Relaxed structures: P2/c ZnWO4(110) on R-3m LiCoO2(0001)

2 cells of ZnWO4(110) on 10 of LiCoO2(0001), with [001] along [1-100]; the film is strained by −1.1% and −4.7% in the plane and +4.7% along its normal. The learned potential PET-MAD placed the film on the substrate, for up to three pairs of terminations. DFT then relaxed up to 6 Å on each side of the interface, with the rest of the substrate held and the rest of the film rigid, and the same atoms of each slab alone.

The interface (40 Co, 40 Li, 160 O, 20 W and 20 Zn atoms), relaxed in r2SCAN+rVV10:
280
Lattice="-4.2046 -2.4275 0 7.0076 -12.1376 0 0 0 53.76" pbc="T T F"
Li 2.76 -11.354 7.041
Li 1.358 -8.926 7.041
Li -0.043 -6.499 7.041
Li -1.445 -4.071 7.041
Li -2.846 -1.644 7.041
O 4.187 -12.15 7.922
O 2.785 -9.722 7.922
O 1.384 -7.295 7.922
O -0.018 -4.867 7.922
O -1.419 -2.44 7.922
O 1.414 -12.131 7.984
O 0.012 -9.704 7.984
O -1.389 -7.276 7.984
O -2.791 -4.849 7.984
O -4.192 -2.421 7.984
Co 4.213 -10.516 8.939
Co 2.811 -8.088 8.939
Co 1.41 -5.661 8.939
Co 0.008 -3.233 8.939
Co -1.393 -0.806 8.939
Co 2.795 -12.952 8.988
Co 1.394 -10.524 8.988
Co -0.008 -8.097 8.988
Co -1.409 -5.669 8.988
Co -2.811 -3.242 8.988
O 2.818 -11.321 9.987
O 5.591 -11.338 9.972
O 1.416 -8.893 9.987
O 4.189 -8.91 9.972
O 0.015 -6.466 9.987
O 2.788 -6.483 9.972
O 1.386 -4.055 9.972
O -1.387 -4.038 9.987
O -2.788 -1.611 9.987
O -0.015 -1.627 9.972
Li 1.406 -12.136 11.285
Li 4.207 -12.14 11.277
Li 0.004 -9.709 11.285
Li 2.805 -9.712 11.277
Li -1.397 -7.281 11.285
Li 1.404 -7.285 11.277
Li -2.799 -4.854 11.285
Li 0.002 -4.857 11.277
Li -4.2 -2.426 11.285
Li -1.399 -2.43 11.277
O 2.803 -12.947 12.589
O 1.402 -10.519 12.589
O 4.205 -10.519 12.589
O 0 -8.092 12.589
O 2.803 -8.092 12.589
O -1.402 -5.664 12.589
O 1.401 -5.664 12.589
O -2.803 -3.237 12.589
O 0 -3.237 12.589
O -1.402 -0.809 12.589
Co 2.803 -11.328 13.61
Co 5.606 -11.328 13.61
Co 1.401 -8.901 13.61
Co 4.205 -8.901 13.61
Co 0 -6.473 13.61
Co 2.803 -6.473 13.61
Co -1.401 -4.046 13.61
Co 1.401 -4.046 13.61
Co -2.803 -1.618 13.61
Co 0 -1.618 13.61
O 4.205 -12.138 14.631
O 2.803 -9.71 14.631
O 5.606 -9.71 14.631
O 1.401 -7.283 14.631
O 4.205 -7.283 14.631
O 0 -4.855 14.631
O 2.803 -4.855 14.631
O -1.401 -2.428 14.631
O 1.401 -2.427 14.631
O 0 0 14.631
Li 2.803 -12.947 15.92
Li 1.402 -10.519 15.92
Li 4.205 -10.519 15.92
Li 0 -8.092 15.92
Li 2.803 -8.092 15.92
Li -1.402 -5.664 15.92
Li 1.401 -5.664 15.92
Li -2.803 -3.237 15.92
Li 0 -3.237 15.92
Li -1.402 -0.809 15.92
O 2.803 -11.328 17.209
O 5.606 -11.328 17.209
O 1.401 -8.901 17.209
O 4.205 -8.901 17.209
O 0 -6.473 17.209
O 2.803 -6.473 17.209
O -1.401 -4.046 17.209
O 1.401 -4.046 17.209
O -2.803 -1.618 17.209
O 0 -1.618 17.209
Co 4.205 -12.138 18.23
Co 2.803 -9.71 18.23
Co 5.606 -9.71 18.23
Co 1.401 -7.283 18.23
Co 4.205 -7.283 18.23
Co 0 -4.855 18.23
Co 2.803 -4.855 18.23
Co -1.401 -2.428 18.23
Co 1.401 -2.427 18.23
Co 0 0 18.23
O 2.803 -12.947 19.251
O 1.402 -10.519 19.251
O 4.205 -10.519 19.251
O 0 -8.092 19.251
O 2.803 -8.092 19.251
O -1.402 -5.664 19.251
O 1.401 -5.664 19.251
O -2.803 -3.237 19.251
O 0 -3.237 19.251
O -1.402 -0.809 19.251
Li 4.204 -8.903 20.549
Li 2.809 -11.331 20.562
Li 5.61 -11.334 20.558
Li 1.403 -8.896 20.561
Li 0.003 -6.472 20.567
Li 2.802 -6.47 20.556
Li -1.399 -4.045 20.567
Li 1.402 -4.047 20.558
Li -2.799 -1.619 20.57
Li 0 -1.618 20.56
O 4.199 -12.154 21.842
O 1.426 -12.137 21.848
O 0.015 -9.693 21.848
O 2.801 -9.714 21.825
O 1.386 -7.285 21.84
O -0.004 -4.861 21.84
O -1.409 -2.432 21.845
O -1.385 -7.277 21.86
O -2.785 -4.845 21.858
O -4.189 -2.423 21.865
Co 4.218 -10.516 22.841
Co 2.815 -8.085 22.841
Co 2.803 -12.955 22.895
Co 1.399 -10.523 22.874
Co -0.005 -8.092 22.894
Co -1.403 -5.667 22.894
Co 1.412 -5.657 22.858
Co -2.805 -3.241 22.9
Co 0.011 -3.232 22.853
Co -1.388 -0.81 22.865
O 4.193 -8.909 23.807
O 1.392 -4.056 23.836
O -0.015 -1.632 23.848
O 2.827 -11.313 23.875
O 5.591 -11.337 23.852
O 1.433 -8.892 23.878
O 2.788 -6.487 23.852
O 0.03 -6.446 23.915
O -1.378 -4.037 23.873
O -2.762 -1.61 23.919
Li 4.204 -12.102 24.86
Li 2.829 -9.706 24.895
Li 1.421 -7.304 24.862
Li 0.016 -4.74 24.953
Li -1.297 -2.503 24.99
O -0.084 -3.452 26.505
O 3.476 -9.614 26.643
O 0.584 -9.834 27.83
O -2.933 -3.765 27.784
W 0.443 -2.9 28.061
W 3.974 -8.973 28.158
O 1.878 -4.02 28.427
O 5.427 -10.077 28.531
O 2.291 -7.809 28.527
O -1.214 -1.746 28.502
Zn 5.773 -11.998 28.782
Zn 2.258 -5.919 28.762
O -0.721 -3.997 29.274
O 3.311 -13.838 29.436
O 2.789 -10.041 29.366
O -0.212 -7.744 29.433
W 1.161 -8.942 29.745
W -2.333 -2.901 29.725
Zn 2.732 -11.925 29.884
Zn -0.785 -5.853 29.867
O 0.968 -1.984 30.223
O 4.46 -8.024 30.259
O 4.734 -11.844 30.5
O 1.23 -5.752 30.489
O 1.726 -8.396 31.332
O -1.749 -2.361 31.304
O 1.954 -12.213 31.667
O -1.55 -6.139 31.66
W 5.306 -11.375 32.14
Zn 3.632 -8.315 32.115
W 1.799 -5.303 32.134
Zn 0.144 -2.247 32.098
O 3.272 -6.322 32.371
O -0.225 -0.259 32.365
O 3.64 -10.243 32.464
O 0.137 -4.172 32.465
O 4.145 -12.438 33.246
O 0.641 -6.37 33.246
O 1.049 -10.277 33.304
O -2.455 -4.208 33.304
W 2.488 -11.319 33.615
Zn 0.673 -8.301 33.561
W -1.016 -5.25 33.615
Zn -2.831 -2.232 33.561
O 5.822 -10.465 34.051
O 2.318 -4.396 34.051
O 2.636 -8.229 34.247
O -0.868 -2.161 34.247
O 3.026 -10.829 35.226
O -0.478 -4.761 35.226
O -0.159 -8.593 35.418
O -3.663 -2.524 35.418
Zn 4.988 -10.759 35.912
W 3.176 -7.739 35.858
Zn 1.484 -4.69 35.912
W -0.328 -1.67 35.858
O 5.023 -12.689 36.225
O 4.615 -8.784 36.168
O 1.52 -6.62 36.225
O 1.111 -2.715 36.168
O 2.028 -8.819 37.019
O -1.476 -2.75 37.019
O 2.436 -12.726 37.076
O -1.068 -6.657 37.076
Zn 2.061 -10.75 37.334
Zn -1.443 -4.681 37.334
W 3.875 -13.768 37.388
W 0.371 -7.7 37.388
O 3.705 -6.846 37.824
O 0.202 -0.777 37.824
O 4.023 -10.678 38.02
O 0.519 -4.61 38.02
O 4.413 -13.278 38.999
O 0.909 -7.21 38.999
O 1.229 -11.042 39.191
O -2.275 -4.973 39.191
W 4.563 -10.188 39.631
W 1.059 -4.119 39.631
Zn 2.872 -7.139 39.684
Zn -0.632 -1.07 39.684
O 6.002 -11.233 39.94
O 2.498 -5.164 39.94
O 2.907 -9.069 39.998
O -0.597 -3 39.998
O 3.401 -11.273 40.761
O -0.103 -5.204 40.761
O 0.298 -9.133 40.852
O -3.205 -3.064 40.852
W 1.761 -10.142 41.137
W -1.743 -4.073 41.137
Zn 3.424 -13.205 41.156
Zn -0.08 -7.136 41.156
O 5.09 -9.29 41.585
O 1.586 -3.221 41.585
O 5.313 -13.103 41.904
O 1.809 -7.035 41.904
O 2.329 -9.68 42.753
O -1.175 -3.611 42.753
O 2.568 -13.487 42.938
O -0.936 -7.418 42.938
Zn 4.394 -9.586 43.432
Zn 0.891 -3.518 43.432
W 5.895 -12.562 43.499
W 2.391 -6.493 43.499
O 3.776 -7.679 43.767
O 0.272 -1.61 43.767
O 4.275 -11.459 43.918
O 0.771 -5.39 43.918
Zn 1.293 -9.522 44.538
Zn -2.211 -3.453 44.538
O 1.262 -7.639 44.695
O -2.241 -1.57 44.695
O 1.656 -11.409 44.756
O -1.847 -5.341 44.756
W 3.112 -12.542 45.155
W -0.392 -6.473 45.155
O 6.479 -11.695 45.376
O 2.975 -5.626 45.376
O 3.548 -12.005 46.697
O 0.044 -5.936 46.697

The strained slab of P2/c ZnWO4(110) alone (80 O, 20 W and 20 Zn atoms), relaxed in r2SCAN+rVV10:
120
Lattice="-4.2046 -2.4275 0 7.0076 -12.1376 0 0 0 33.6" pbc="T T F"
O 3.513 -9.49 6.723
O 0.009 -3.421 6.723
O 0.597 -9.812 8.038
O -2.906 -3.743 8.038
W 3.959 -8.96 8.265
W 0.455 -2.892 8.265
O 5.409 -10.097 8.659
O 2.305 -7.803 8.728
O 1.905 -4.028 8.659
O -1.199 -1.734 8.728
Zn 5.78 -11.986 8.873
Zn 2.276 -5.917 8.873
O 2.798 -10.05 9.505
O -0.706 -3.981 9.505
O 3.298 -13.834 9.649
O -0.206 -7.765 9.649
W 1.174 -8.953 9.92
W -2.329 -2.884 9.92
Zn 2.682 -11.925 9.991
Zn -0.821 -5.856 9.991
O 4.498 -8.027 10.474
O 0.995 -1.958 10.474
O 4.745 -11.837 10.671
O 1.241 -5.768 10.671
O 1.754 -8.405 11.515
O -1.75 -2.336 11.515
O 1.979 -12.22 11.839
O -1.525 -6.151 11.839
W 5.313 -11.373 12.285
Zn 3.642 -8.31 12.261
W 1.81 -5.304 12.285
Zn 0.139 -2.242 12.261
O 3.277 -6.311 12.561
O -0.227 -0.242 12.561
O 3.666 -10.24 12.652
O 0.162 -4.171 12.652
O 4.165 -12.442 13.422
O 0.661 -6.373 13.422
O 1.069 -10.281 13.479
O -2.435 -4.212 13.479
Zn 0.694 -8.305 13.737
Zn -2.81 -2.236 13.737
W 2.508 -11.323 13.791
W -0.996 -5.254 13.791
O 5.843 -10.469 14.227
O 2.339 -4.4 14.227
O 2.656 -8.233 14.423
O -0.848 -2.164 14.423
O 3.047 -10.833 15.402
O -0.457 -4.764 15.402
O -0.138 -8.597 15.594
O -3.642 -2.528 15.594
W 3.197 -7.743 16.034
W -0.307 -1.674 16.034
Zn 5.009 -10.762 16.087
Zn 1.505 -4.693 16.087
O 4.635 -8.787 16.343
O 1.131 -2.718 16.343
O 5.044 -12.692 16.401
O 1.54 -6.624 16.401
O 2.049 -8.822 17.194
O -1.455 -2.753 17.194
O 2.457 -12.73 17.252
O -1.047 -6.661 17.252
Zn 2.081 -10.754 17.51
Zn -1.423 -4.685 17.51
W 3.895 -13.772 17.564
W 0.392 -7.703 17.564
O 3.726 -6.849 18
O 0.222 -0.78 18
O 4.043 -10.682 18.196
O 0.539 -4.613 18.196
O 4.434 -13.282 19.174
O 0.93 -7.213 19.174
O 1.249 -11.046 19.367
O -2.255 -4.977 19.367
W 4.584 -10.192 19.807
W 1.08 -4.123 19.807
Zn 2.892 -7.142 19.86
Zn -0.612 -1.074 19.86
O 6.022 -11.236 20.116
O 2.518 -5.168 20.116
O 2.928 -9.073 20.174
O -0.576 -3.004 20.174
O 3.421 -11.276 20.937
O -0.082 -5.208 20.937
O 0.319 -9.136 21.028
O -3.185 -3.067 21.028
Zn 3.445 -13.209 21.332
W 1.781 -10.145 21.312
Zn -0.059 -7.14 21.332
W -1.722 -4.076 21.312
O 5.11 -9.294 21.761
O 1.606 -3.225 21.761
O 1.83 -7.038 22.08
O -1.674 -0.969 22.08
O 2.349 -9.683 22.928
O -1.155 -3.615 22.928
O 2.588 -13.491 23.113
O -0.916 -7.422 23.113
Zn 4.415 -9.59 23.608
Zn 0.911 -3.521 23.608
W 5.916 -12.565 23.675
W 2.412 -6.497 23.675
O 3.796 -7.683 23.943
O 0.292 -1.614 23.943
O 4.295 -11.462 24.094
O 0.791 -5.394 24.094
Zn 1.314 -9.525 24.713
Zn -2.19 -3.457 24.713
O 1.677 -11.413 24.932
O 1.283 -7.643 24.87
O -1.827 -5.344 24.932
O -2.221 -1.574 24.87
W 3.132 -12.545 25.331
W -0.372 -6.477 25.331
O 6.5 -11.699 25.552
O 2.996 -5.63 25.552
O 3.568 -12.008 26.872
O 0.065 -5.939 26.872

The interface (40 Co, 40 Li, 160 O, 20 W and 20 Zn atoms), relaxed in r2SCAN+rVV10:
280
Lattice="-4.2046 -2.4275 0 7.0076 -12.1376 0 0 0 50.4" pbc="T T F"
Li 2.76 -11.354 6.501
Li 1.358 -8.926 6.501
Li -0.043 -6.499 6.501
Li -1.445 -4.071 6.501
Li -2.846 -1.644 6.501
O 1.414 -12.131 7.444
O 4.187 -12.15 7.382
O 0.012 -9.704 7.444
O 2.785 -9.722 7.382
O -1.389 -7.276 7.444
O 1.384 -7.295 7.382
O -0.018 -4.867 7.382
O -2.791 -4.849 7.444
O -4.192 -2.421 7.444
O -1.419 -2.44 7.382
Co 2.795 -12.952 8.448
Co 1.394 -10.524 8.448
Co 4.213 -10.516 8.399
Co -0.008 -8.097 8.448
Co 2.811 -8.088 8.399
Co -1.409 -5.669 8.448
Co 1.41 -5.661 8.399
Co -2.811 -3.242 8.448
Co 0.008 -3.233 8.399
Co -1.393 -0.806 8.399
O 2.818 -11.321 9.447
O 5.591 -11.338 9.431
O 1.416 -8.893 9.447
O 4.189 -8.91 9.431
O 0.015 -6.466 9.447
O 2.788 -6.483 9.431
O 1.386 -4.055 9.431
O -1.387 -4.038 9.447
O -2.788 -1.611 9.447
O -0.015 -1.627 9.431
Li 1.406 -12.136 10.745
Li 4.207 -12.14 10.737
Li 0.004 -9.709 10.745
Li 2.805 -9.712 10.737
Li -1.397 -7.281 10.745
Li 1.404 -7.285 10.737
Li -2.799 -4.854 10.745
Li 0.002 -4.857 10.737
Li -4.2 -2.426 10.745
Li -1.399 -2.43 10.737
O 2.803 -12.947 12.049
O 1.402 -10.519 12.049
O 4.205 -10.519 12.049
O 0 -8.092 12.049
O 2.803 -8.092 12.049
O -1.402 -5.664 12.049
O 1.401 -5.664 12.049
O -2.803 -3.237 12.049
O 0 -3.237 12.049
O -1.402 -0.809 12.049
Co 2.803 -11.328 13.07
Co 5.606 -11.328 13.07
Co 1.401 -8.901 13.07
Co 4.205 -8.901 13.07
Co 0 -6.473 13.07
Co 2.803 -6.473 13.07
Co -1.401 -4.046 13.07
Co 1.401 -4.046 13.07
Co -2.803 -1.618 13.07
Co 0 -1.618 13.07
O 4.205 -12.138 14.091
O 2.803 -9.71 14.091
O 5.606 -9.71 14.091
O 1.401 -7.283 14.091
O 4.205 -7.283 14.091
O 0 -4.855 14.091
O 2.803 -4.855 14.091
O -1.401 -2.428 14.091
O 1.401 -2.427 14.091
O 0 0 14.091
Li 2.803 -12.947 15.38
Li 1.402 -10.519 15.38
Li 4.205 -10.519 15.38
Li 0 -8.092 15.38
Li 2.803 -8.092 15.38
Li -1.402 -5.664 15.38
Li 1.401 -5.664 15.38
Li -2.803 -3.237 15.38
Li 0 -3.237 15.38
Li -1.402 -0.809 15.38
O 2.803 -11.328 16.669
O 5.606 -11.328 16.669
O 1.401 -8.901 16.669
O 4.205 -8.901 16.669
O 0 -6.473 16.669
O 2.803 -6.473 16.669
O -1.401 -4.046 16.669
O 1.401 -4.046 16.669
O -2.803 -1.618 16.669
O 0 -1.618 16.669
Co 4.205 -12.138 17.69
Co 2.803 -9.71 17.69
Co 5.606 -9.71 17.69
Co 1.401 -7.283 17.69
Co 4.205 -7.283 17.69
Co 0 -4.855 17.69
Co 2.803 -4.855 17.69
Co -1.401 -2.428 17.69
Co 1.401 -2.427 17.69
Co 0 0 17.69
O 2.803 -12.947 18.711
O 1.402 -10.519 18.711
O 4.205 -10.519 18.711
O 0 -8.092 18.711
O 2.803 -8.092 18.711
O -1.402 -5.664 18.711
O 1.401 -5.664 18.711
O -2.803 -3.237 18.711
O 0 -3.237 18.711
O -1.402 -0.809 18.711
Li 4.213 -13.747 20
Li 2.822 -11.316 20.019
Li 5.612 -11.322 20.007
Li 1.409 -8.885 20.01
Li 4.229 -8.887 20.018
Li 0 -6.458 19.998
Li 2.8 -6.466 19.999
Li -1.404 -4.046 19.997
Li 1.398 -4.039 19.992
Li -0.004 -1.61 19.993
O 2.805 -14.538 21.289
O 1.435 -12.086 21.341
O 4.225 -12.086 21.296
O 0.037 -9.693 21.324
O -1.402 -7.274 21.289
O 1.417 -7.276 21.284
O -2.785 -4.851 21.273
O -0.02 -4.873 21.27
O -1.422 -2.4 21.261
O 2.837 -9.692 21.354
Co 2.844 -12.904 22.309
Co 5.624 -12.928 22.299
Co 0.021 -8.069 22.301
Co 2.83 -8.06 22.331
Co -1.421 -5.661 22.319
Co 1.397 -5.637 22.288
Co -2.808 -3.243 22.295
Co -0.008 -3.233 22.266
Co 1.418 -10.501 22.383
Co 4.243 -10.484 22.36
O 2.896 -11.314 23.327
O 2.779 -6.364 23.3
O 1.359 -4.056 23.296
O -1.378 -4.028 23.269
O -2.779 -1.619 23.313
O -0.045 -1.629 23.254
O 5.709 -11.346 23.407
O 4.178 -8.88 23.354
O 1.426 -8.824 23.364
O 0.007 -6.481 23.383
Li 2.672 -9.753 24.387
Li -0.124 -4.801 24.53
Li -1.396 -2.533 24.497
Li 1.758 -7.331 24.628
Zn 2.873 -14.066 24.765
Zn -0.857 -7.581 24.926
O -3.022 -3.407 25.34
Li 3.575 -11.485 25.534
O 1.699 -11.013 25.476
O 3.363 -7 25.66
O -1.442 -5.86 25.661
O -0.153 -3.415 26.105
W 1.365 -2.485 26.225
O 3.882 -13.193 26.404
W 4.46 -8.224 26.371
O 0.692 -7.347 26.413
O 3.596 -9.782 26.541
O 5.36 -11.433 27.847
O 1.823 -5.285 27.827
O -2.576 -4.236 27.842
O 0.915 -10.03 27.893
W 4.476 -12.967 28.101
W 1.039 -6.885 28.096
O -1.092 -1.916 28.374
Zn 2.819 -9.945 28.511
O 2.517 -7.903 28.462
O 2.87 -11.903 28.648
O -0.596 -5.828 28.609
Zn -0.71 -3.878 28.551
O 3.378 -14.121 29.296
O -0.101 -7.997 29.309
O 4.494 -9.555 29.567
O 0.971 -3.487 29.593
Zn 0.577 -1.462 29.708
W 5.951 -10.596 29.817
Zn 4.102 -7.48 29.76
W 2.467 -4.51 29.806
O 5.11 -12.184 30.229
O 1.637 -6.084 30.243
O 1.885 -9.877 30.447
O -1.635 -3.808 30.448
O 2.331 -12.492 31.406
O -1.173 -6.423 31.406
O 3.35 -7.828 31.599
O -0.153 -1.759 31.599
W 2.481 -9.402 32.038
W -1.023 -3.333 32.038
Zn 4.293 -12.421 32.092
Zn 0.789 -6.353 32.092
O 3.919 -10.446 32.348
O 0.415 -4.378 32.348
O 0.824 -8.283 32.405
O -2.68 -2.214 32.405
O 1.333 -10.481 33.199
O -2.171 -4.413 33.199
O 5.945 -11.961 33.257
O 2.441 -5.893 33.257
Zn 5.57 -9.985 33.514
Zn 2.066 -3.916 33.514
W 3.88 -6.935 33.568
W 0.376 -0.866 33.568
O 3.01 -8.508 34.004
O -0.494 -2.439 34.004
O 3.327 -12.341 34.2
O -0.176 -6.272 34.2
O 0.214 -8.872 35.179
O -3.29 -2.804 35.179
O 4.738 -10.277 35.371
O 1.234 -4.208 35.371
W 3.868 -11.851 35.811
W 0.364 -5.782 35.811
Zn 2.176 -8.802 35.865
Zn -1.328 -2.733 35.865
O 5.306 -12.895 36.121
O 1.803 -6.827 36.121
O 2.211 -10.732 36.178
O -1.292 -4.663 36.178
O 2.72 -12.93 36.972
O 3.829 -8.341 37.03
O -0.784 -6.862 36.972
O 0.325 -2.273 37.03
W 5.267 -9.384 37.341
Zn 3.453 -6.365 37.287
W 1.764 -3.315 37.341
Zn -0.051 -0.297 37.287
O 4.397 -10.957 37.777
O 0.893 -4.889 37.777
O 1.211 -8.722 37.973
O -2.293 -2.653 37.973
O 1.651 -11.317 38.935
O -1.853 -5.248 38.935
O 2.633 -6.654 39.147
O -0.871 -0.585 39.147
W 1.762 -8.222 39.573
W -1.741 -2.153 39.573
Zn 3.598 -11.229 39.671
Zn 0.094 -5.161 39.671
O 3.239 -9.214 39.861
O -0.265 -3.145 39.861
O 3.636 -13.163 39.998
O 0.132 -7.094 39.998
O 0.611 -9.313 40.718
O -2.893 -3.244 40.718
O 5.266 -10.806 40.77
O 1.763 -4.737 40.77
Zn 4.987 -8.815 40.959
Zn 1.483 -2.746 40.959
W 6.682 -11.857 41.138
W 3.178 -5.789 41.138
O 2.263 -7.335 41.618
O -1.241 -1.266 41.618
O 2.681 -10.977 41.697
O -0.823 -4.909 41.697
O 2.963 -13.839 42.762
O -0.541 -7.77 42.762
O 4.531 -9.19 42.861
O 1.027 -3.121 42.861
W 3.262 -10.332 43.251
W -0.242 -4.264 43.251
Zn 1.272 -7.484 43.431
Zn -2.232 -1.416 43.431
O 2.023 -9.236 44.002
O -1.481 -3.167 44.002
O 4.063 -11.731 44.067
O 0.559 -5.663 44.067

The strained slab of P2/c ZnWO4(110) alone (80 O, 20 W and 20 Zn atoms), relaxed in r2SCAN+rVV10:
120
Lattice="-4.2046 -2.4275 0 7.0076 -12.1376 0 0 0 32" pbc="T T F"
O 3.776 -6.791 6.604
O 0.272 -0.723 6.603
O 1.606 -11.716 6.678
O -1.897 -5.647 6.678
Zn 2.35 -13.471 7.261
Zn -1.154 -7.402 7.261
W 4.572 -8.189 7.431
W 1.068 -2.12 7.431
O 3.3 -9.329 7.83
O -0.204 -3.26 7.83
O 4.158 -13.181 7.942
O 0.654 -7.112 7.942
O 0.945 -9.967 8.983
O -2.558 -3.899 8.983
O 5.554 -11.177 9.085
O 2.051 -5.109 9.085
W 4.652 -12.736 9.566
W 1.148 -6.668 9.565
Zn 2.844 -9.708 9.735
Zn -0.66 -3.639 9.735
O 2.572 -7.713 9.911
O -0.932 -1.645 9.912
O 3.002 -11.636 9.967
O -0.502 -5.568 9.967
O 3.499 -13.852 10.704
O -0.005 -7.784 10.704
O 4.579 -9.304 10.837
O 1.075 -3.236 10.837
Zn 0.019 -9.715 11.033
Zn -3.484 -3.646 11.033
W 1.856 -12.719 11.114
W -1.648 -6.651 11.114
O 5.192 -11.869 11.537
O 1.688 -5.8 11.537
O 1.968 -9.634 11.756
O -1.535 -3.565 11.756
O 2.408 -12.225 12.716
O -1.095 -6.156 12.716
O 3.428 -7.561 12.909
O -0.076 -1.492 12.909
W 2.558 -9.134 13.348
W -0.946 -3.065 13.348
Zn 4.37 -12.154 13.402
Zn 0.867 -6.085 13.402
O 3.997 -10.179 13.658
O 0.902 -8.015 13.716
O 0.493 -4.11 13.658
O -2.602 -1.947 13.716
O 1.41 -10.214 14.509
O -2.093 -4.145 14.509
O 6.023 -11.694 14.567
O 2.519 -5.625 14.567
Zn 1.443 -12.145 14.825
Zn -2.061 -6.076 14.825
W -0.247 -9.095 14.879
W -3.751 -3.026 14.879
O 3.088 -8.241 15.315
O -0.416 -2.172 15.315
O 3.405 -12.074 15.511
O -0.099 -6.005 15.511
O 0.292 -8.605 16.489
O -3.212 -2.536 16.489
O 4.815 -10.01 16.682
O 1.312 -3.941 16.682
W 3.946 -11.583 17.121
W 0.442 -5.514 17.121
Zn 2.254 -8.534 17.175
Zn -1.25 -2.465 17.175
O 5.384 -12.628 17.431
O 1.88 -6.559 17.431
O 2.289 -10.464 17.488
O -1.215 -4.396 17.488
O 2.798 -12.663 18.282
O 3.906 -8.074 18.34
O -0.706 -6.594 18.282
O 0.402 -2.005 18.34
Zn -0.674 -8.526 18.598
Zn -4.178 -2.457 18.598
W 1.141 -11.544 18.651
W -2.363 -5.475 18.651
O 4.475 -10.69 19.087
O 0.971 -4.621 19.087
O 1.288 -8.454 19.284
O -2.215 -2.385 19.284
O 1.728 -11.049 20.245
O -1.776 -4.981 20.245
O 6.215 -12.455 20.457
O 2.711 -6.386 20.457
W 1.84 -7.955 20.883
W -1.664 -1.886 20.883
Zn 3.676 -10.962 20.981
Zn 0.172 -4.893 20.981
O 3.317 -8.946 21.172
O -0.187 -2.878 21.172
O 3.713 -12.895 21.309
O 0.21 -6.826 21.309
O 0.688 -9.046 22.029
O -2.815 -2.977 22.029
O 5.344 -10.539 22.081
O 1.84 -4.47 22.081
Zn 0.86 -10.975 22.269
Zn -2.644 -4.906 22.269
W 2.555 -14.018 22.449
W -0.949 -7.949 22.449
O 2.341 -7.067 22.928
O -1.163 -0.998 22.928
O 2.758 -10.71 23.007
O -0.745 -4.641 23.007
O 3.041 -13.571 24.073
O -0.463 -7.502 24.073
O 4.609 -8.922 24.172
O 1.105 -2.853 24.172
W 3.34 -10.065 24.562
W -0.164 -3.996 24.562
Zn 4.853 -13.286 24.741
Zn 1.349 -7.217 24.741
O 2.1 -8.968 25.313
O -1.403 -2.899 25.313
O 4.14 -11.464 25.377
O 0.637 -5.395 25.377
